Relaxed crystal structures

Ca3FeAlHf2SiO12 (I-42d), relaxed in r2SCAN+U:
{"group": "I-42d", "cell": {"a": 12.568, "c": 12.394}, "sites": [["Ca", "8c", 0, 0, 0.2501], ["Ca", "8d", 0.1231, 0.25, 0.125], ["Ca", "8d", 0.6265, 0.25, 0.125], ["Fe", "8d", 0.3743, 0.25, 0.125], ["Al", "8d", 0.8745, 0.25, 0.125], ["Hf", "16e", -0.0004, 0.248, 0.8752], ["Si", "4a", 0, 0, 0], ["Si", "4b", 0, 0, 0.5], ["O", "16e", 0.0265, 0.1896, 0.7216], ["O", "16e", 0.0341, 0.6984, 0.0285], ["O", "16e", 0.0417, 0.0947, 0.4191], ["O", "16e", 0.0469, 0.5912, 0.3317], ["O", "16e", 0.1525, 0.7255, 0.8201], ["O", "16e", 0.1526, 0.2164, 0.9226]]}

Ca3FeAlZr2SiO12 (I-42d), relaxed in r2SCAN+U:
{"group": "I-42d", "cell": {"a": 12.604, "c": 12.425}, "sites": [["Ca", "8c", 0, 0, 0.2501], ["Ca", "8d", 0.123, 0.25, 0.125], ["Ca", "8d", 0.6264, 0.25, 0.125], ["Fe", "8d", 0.3744, 0.25, 0.125], ["Al", "8d", 0.8746, 0.25, 0.125], ["Zr", "16e", -0.0004, 0.248, 0.8752], ["Si", "4a", 0, 0, 0], ["Si", "4b", 0, 0, 0.5], ["O", "16e", 0.0266, 0.1893, 0.721], ["O", "16e", 0.0342, 0.6981, 0.029], ["O", "16e", 0.0427, 0.0938, 0.4192], ["O", "16e", 0.0478, 0.5903, 0.3317], ["O", "16e", 0.153, 0.7252, 0.8196], ["O", "16e", 0.1531, 0.2161, 0.923]]}

Ca3FeScSi3O12 (Ia-3), relaxed in r2SCAN+U:
{"group": "Ia-3", "cell": {"a": 12.156}, "sites": [["Ca", "24d", 0.1251, 0, 0.25], ["Fe", "8a", 0, 0, 0], ["Sc", "8b", 0.25, 0.25, 0.25], ["Si", "24d", 0.3767, 0, 0.25], ["O", "48e", 0.0383, 0.0485, 0.656], ["O", "48e", 0.0916, 0.1991, 0.2914]]}

Ca3ScGaSi3O12 (Ia-3), relaxed in r2SCAN+U:
{"group": "Ia-3", "cell": {"a": 12.112}, "sites": [["Ca", "24d", 0.1265, 0, 0.25], ["Ga", "8a", 0, 0, 0], ["Sc", "8b", 0.25, 0.25, 0.25], ["Si", "24d", 0.3787, 0, 0.25], ["O", "48e", 0.0361, 0.0471, 0.6546], ["O", "48e", 0.0918, 0.199, 0.2929]]}

Ca3ScAlSi3O12 (Ia-3), relaxed in r2SCAN+U:
{"group": "Ia-3", "cell": {"a": 12.045}, "sites": [["Ca", "24d", 0.1274, 0, 0.25], ["Al", "8a", 0, 0, 0], ["Sc", "8b", 0.25, 0.25, 0.25], ["Si", "24d", 0.3809, 0, 0.25], ["O", "48e", 0.0345, 0.0442, 0.6517], ["O", "48e", 0.0919, 0.1987, 0.294]]}
